Relaxed point defects in GaTeI (P21/c)

Each is one defect in a periodic cell, named by the atoms that it adds and removes. Nearby atoms may have rearranged, and its site needn't be the most stable one. Unless it was free, the lattice is the bulk crystal's, which may come from another functional.

Sb in place of one Te atom (Ga16I16SbTe15, charge +1), relaxed in r2SCAN+rVV10:
48
Lattice="-8.3967 -7.3038 0.3249 8.3967 -7.3038 -0.3249 0.8551 -7.3038 13.6872" pbc="T T T"
Ga -0.193 -5.798 0.908
Ga -0.221 -13.092 0.953
I 1.972 -4.547 1.41
I 1.869 -11.742 1.499
I 4.547 -8.135 1.601
Te 0.461 -8.274 1.671
Te -2.342 -4.567 1.671
Te -2.39 -11.917 1.9
Te -7.956 -8.282 1.926
Ga 6.666 -9.442 2.176
I -3.828 -8.02 2.304
Ga -1.599 -9.515 2.719
Ga -2.114 -5.111 4.318
Ga -2.074 -12.395 4.523
Sb -4.395 -6.443 4.63
Te 7.017 -9.951 4.761
I 0.054 -6.371 4.901
I 0.065 -13.684 5.022
Te 4.15 -6.338 5.031
I 2.842 -10.31 5.131
Te -1.443 -9.92 5.301
I -5.707 -10.179 5.499
Ga 4.852 -8.82 5.708
Ga -3.706 -8.631 5.989
Ga -3.903 -13.257 7.969
I 6.651 -12.008 8.056
Te 2.353 -12.063 8.489
I 0.823 -8.278 8.483
I 0.793 -15.565 8.586
I -1.781 -11.974 8.558
Te -3.305 -8.5 8.646
Te -3.253 -15.744 8.668
Ga 4.636 -13.295 8.866
Te -6.097 -12.089 8.854
Ga 2.867 -16.892 9.202
Ga 2.918 -9.532 9.161
Ga 2.32 -12.217 11.156
Ga -5.832 -12.399 11.479
I 4.651 -13.493 11.597
Te 8.707 -13.441 11.681
Te 3.165 -17.196 11.841
Te 3.111 -9.798 11.817
Te 0.298 -13.592 11.995
I -1.128 -9.99 12.002
I -3.759 -13.721 12.136
I -1.228 -17.237 12.257
Ga 0.908 -8.634 12.675
Ga 0.984 -16.063 12.756

Sb in place of one Te atom (Ga16I16SbTe15, charge +3), loosely relaxed in r2SCAN+rVV10:
48
Lattice="-8.3967 -7.3038 0.3249 8.3967 -7.3038 -0.3249 0.8551 -7.3038 13.6872" pbc="T T T"
Ga -0.326 -13.068 0.864
Ga -0.389 -5.792 0.982
I 1.756 -11.751 1.511
I 1.748 -4.479 1.501
Te -2.615 -4.391 1.523
I 4.473 -7.978 1.555
Te 0.405 -8.261 1.654
Te -7.955 -8.222 1.829
Te -2.484 -11.901 1.88
Ga 6.616 -9.288 1.983
I -3.588 -7.837 2.705
Ga -1.566 -9.577 2.752
Ga 5.45 -11.563 3.811
Ga -2.034 -12.531 4.429
Te 7.119 -9.737 4.624
I 3.161 -10.429 4.828
I -0.031 -6.409 4.819
I 0.104 -13.832 4.966
Te 4.122 -6.252 5.056
Te -1.122 -10.198 5.325
Sb -2.706 -6.587 5.355
I -5.493 -9.927 5.575
Ga 4.965 -8.666 5.691
Ga -3.254 -9.125 6.392
I 6.45 -12.275 7.642
Ga -3.908 -13.262 8.025
I 0.85 -8.352 8.383
Te 2.295 -12.123 8.475
Te -3.233 -15.78 8.649
I 0.847 -15.586 8.621
I -1.755 -12.029 8.587
Ga 4.486 -13.468 8.893
Te -6.117 -12.132 8.886
Te -3.191 -8.675 8.963
Ga 2.933 -9.599 9.128
Ga 2.848 -16.973 9.312
Ga 2.234 -12.199 11.181
Ga -5.859 -12.421 11.527
I 4.635 -13.438 11.575
Te 8.628 -13.427 11.595
Te 3.091 -9.792 11.786
Te 3.121 -17.228 11.936
Te 0.214 -13.581 12.031
I -1.109 -10.041 11.997
I -1.273 -17.261 12.242
I -3.8 -13.768 12.164
Ga 0.891 -8.596 12.586
Ga 0.917 -16.06 12.742

Sb in place of one Te atom (Ga16I16SbTe15, atomic moments summing to 0.5 μB), relaxed in r2SCAN+rVV10:
48
Lattice="-8.3967 -7.3038 0.3249 8.3967 -7.3038 -0.3249 0.8551 -7.3038 13.6872" pbc="T T T"
Ga -0.132 -13.146 0.95
Ga -0.152 -5.853 0.964
I 1.989 -11.857 1.533
I 1.968 -4.561 1.535
I 4.576 -8.2 1.626
Te 0.478 -8.346 1.674
Te -2.323 -11.997 1.841
Te -2.329 -4.649 1.788
Te -7.909 -8.331 1.982
I -3.816 -8.194 1.987
Ga 6.695 -9.483 2.213
Ga -1.706 -9.509 2.563
Ga -2.056 -5.04 4.416
Ga -2.012 -12.402 4.459
Te 7.024 -9.873 4.832
I 0.141 -13.664 5.032
I 0.049 -6.379 5.025
Te 4.198 -6.287 5.01
Sb 4.234 -13.51 5.099
I 2.75 -10.154 5.106
Te -1.45 -9.913 5.188
I -5.777 -10.157 5.445
Ga 4.821 -8.773 5.729
Ga -3.708 -8.771 5.948
Ga 4.388 -13.113 7.707
Ga -3.93 -13.175 7.962
I 6.536 -11.851 8.284
I 0.751 -15.533 8.644
Te 2.206 -11.983 8.595
I -1.824 -11.879 8.562
Te -3.346 -8.339 8.602
I 0.785 -8.187 8.629
Te -3.323 -15.669 8.679
Te -6.121 -12.005 8.834
Ga 2.888 -16.81 9.191
Ga 2.878 -9.502 9.251
Ga 2.582 -12.368 11.202
Ga -5.804 -12.378 11.455
Te 8.797 -13.528 11.693
Te 3.212 -17.189 11.82
I 4.692 -13.679 11.755
Te 3.222 -9.873 11.871
Te 0.392 -13.551 12.035
I -3.696 -13.674 12.056
I -1.075 -10.013 12.106
I -1.089 -17.336 12.166
Ga 1.029 -16.039 12.735
Ga 1.024 -8.715 12.725

Sb in place of one Te atom (Ga16I16SbTe15, charge +2, atomic moments summing to 0.6 μB), relaxed in r2SCAN+rVV10:
48
Lattice="-8.3967 -7.3038 0.3249 8.3967 -7.3038 -0.3249 0.8551 -7.3038 13.6872" pbc="T T T"
Ga -0.182 -13.091 0.936
Ga -0.171 -5.806 0.869
I 1.979 -4.582 1.46
I 1.937 -11.804 1.555
I 4.5 -8.128 1.578
Te -2.315 -4.518 1.61
Te 0.427 -8.295 1.667
Te -2.374 -11.942 1.89
Te -7.953 -8.283 1.92
Ga 6.64 -9.372 2.151
I -3.857 -7.985 2.276
Ga -1.637 -9.526 2.696
Ga -1.99 -4.96 4.211
Ga -2.059 -12.421 4.503
Sb -4.222 -6.425 4.633
Te 7.017 -9.848 4.754
I -0.032 -6.416 4.97
Te 4.148 -6.33 5.031
I 0.102 -13.679 5.069
I 2.842 -10.359 5.13
Te -1.523 -9.921 5.289
I -5.808 -10.148 5.464
Ga 4.804 -8.818 5.737
Ga -3.797 -8.694 6.034
Ga -3.888 -13.242 7.977
I 6.661 -11.991 8.069
Te 2.352 -12.067 8.501
I -1.769 -11.954 8.545
I 0.81 -8.287 8.517
I 0.783 -15.57 8.627
Te -3.319 -8.488 8.645
Te -3.261 -15.737 8.677
Te -6.093 -12.093 8.845
Ga 4.646 -13.272 8.879
Ga 2.86 -16.899 9.221
Ga 2.915 -9.539 9.178
Ga 2.33 -12.233 11.163
Ga -5.812 -12.414 11.467
I 4.656 -13.516 11.598
Te 8.724 -13.445 11.676
Te 3.113 -9.813 11.833
Te 3.173 -17.212 11.854
Te 0.299 -13.612 11.979
I -1.138 -9.998 12.011
I -3.739 -13.734 12.118
I -1.235 -17.264 12.269
Ga 0.976 -16.086 12.738
Ga 0.908 -8.642 12.664

Sb in place of one Te atom (Ga32I32SbTe31, charge -1), relaxed in r2SCAN+rVV10:
96
Lattice="7.5416 0 -14.0121 -9.2519 0 -13.3622 -4.6259 14.6076 -6.6811" pbc="T T T"
Te -5.857 13.557 -32.395
I -3.661 11.762 -28.903
Ga -1.867 1.444 -26.416
Ga -1.866 8.748 -26.419
Te -1.26 13.572 -25.753
Te -1.239 6.249 -25.715
Te -4.071 2.597 -25.535
Te -4.061 9.908 -25.538
I -8.147 10.046 -25.504
I -5.56 6.387 -25.41
Te -9.639 13.554 -25.388
I -5.573 13.683 -25.422
Ga -3.413 12.418 -24.873
Ga -3.437 5.091 -24.838
Ga -3.762 2.205 -22.906
Ga -3.749 9.527 -22.918
I -1.635 0.92 -22.343
I -1.636 8.215 -22.33
I 0.927 4.59 -22.211
Te -3.124 4.702 -22.211
I 0.954 11.863 -22.232
Te -3.123 12.02 -22.23
Te -5.948 8.361 -22.029
I -7.43 11.857 -21.927
Ga -5.323 5.866 -21.336
Ga -5.319 13.17 -21.332
Ga 2.723 1.456 -19.912
Ga 2.762 8.726 -19.722
Ga -5.646 1.442 -19.406
Ga -5.637 8.747 -19.402
Te 3.379 6.235 -19.023
Te 0.551 2.591 -18.812
I -3.52 2.731 -18.838
Te 0.562 9.901 -18.847
I -3.507 10.035 -18.832
Te -5.014 6.247 -18.71
I -0.926 6.431 -18.716
Te -5.008 13.555 -18.709
I -0.924 13.694 -18.722
Te -7.851 2.593 -18.53
Te -7.834 9.902 -18.526
I -11.921 10.043 -18.504
I -9.329 6.397 -18.41
I -9.318 13.68 -18.446
Ga 1.197 12.394 -18.153
Ga 1.169 5.07 -18.149
Ga -7.216 5.089 -17.831
Ga -7.202 12.399 -17.803
Ga 0.89 2.209 -16.222
Ga 0.878 9.517 -16.221
Ga -7.528 2.212 -15.904
Ga -7.509 9.533 -15.895
I 2.993 0.907 -15.603
I 5.59 4.553 -15.553
I 2.991 8.21 -15.642
Te 1.509 4.711 -15.517
Te 1.511 12.016 -15.525
I -5.408 0.909 -15.338
Te -1.315 1.057 -15.34
I -2.813 4.58 -15.263
I -5.405 8.188 -15.33
Te -1.32 8.358 -15.338
Te -6.889 4.703 -15.207
I -2.815 11.862 -15.222
Te -6.918 12.012 -15.194
Te -9.714 8.353 -15.032
Ga -0.698 13.166 -14.653
Ga -0.693 5.857 -14.644
Ga -9.149 13.286 -14.418
Ga -9.09 5.866 -14.331
Ga -1.007 1.449 -12.713
Ga -1.011 8.736 -12.714
I 1.123 2.743 -12.143
Te -0.389 6.242 -12.02
Te -3.197 2.592 -11.862
I -7.293 2.754 -11.847
Te -3.214 9.896 -11.841
I -7.271 10.009 -11.822
I -4.69 6.382 -11.716
I -4.706 13.697 -11.729
Ga -2.591 12.396 -11.151
Ga -2.581 5.054 -11.123
Ga -3.011 2.134 -9.18
Ga -2.896 9.512 -9.214
I -0.767 0.934 -8.666
Te 3.283 1.051 -8.668
I -0.767 8.228 -8.639
Sb -5.294 1.087 -8.469
I 1.812 4.56 -8.544
Te -2.286 4.659 -8.514
Te -2.267 12.01 -8.524
Te -5.091 8.351 -8.336
Ga -4.456 5.846 -7.642
Ga -4.47 13.164 -7.645
I -2.711 2.746 -5.105
Te -0.477 1.049 -1.665
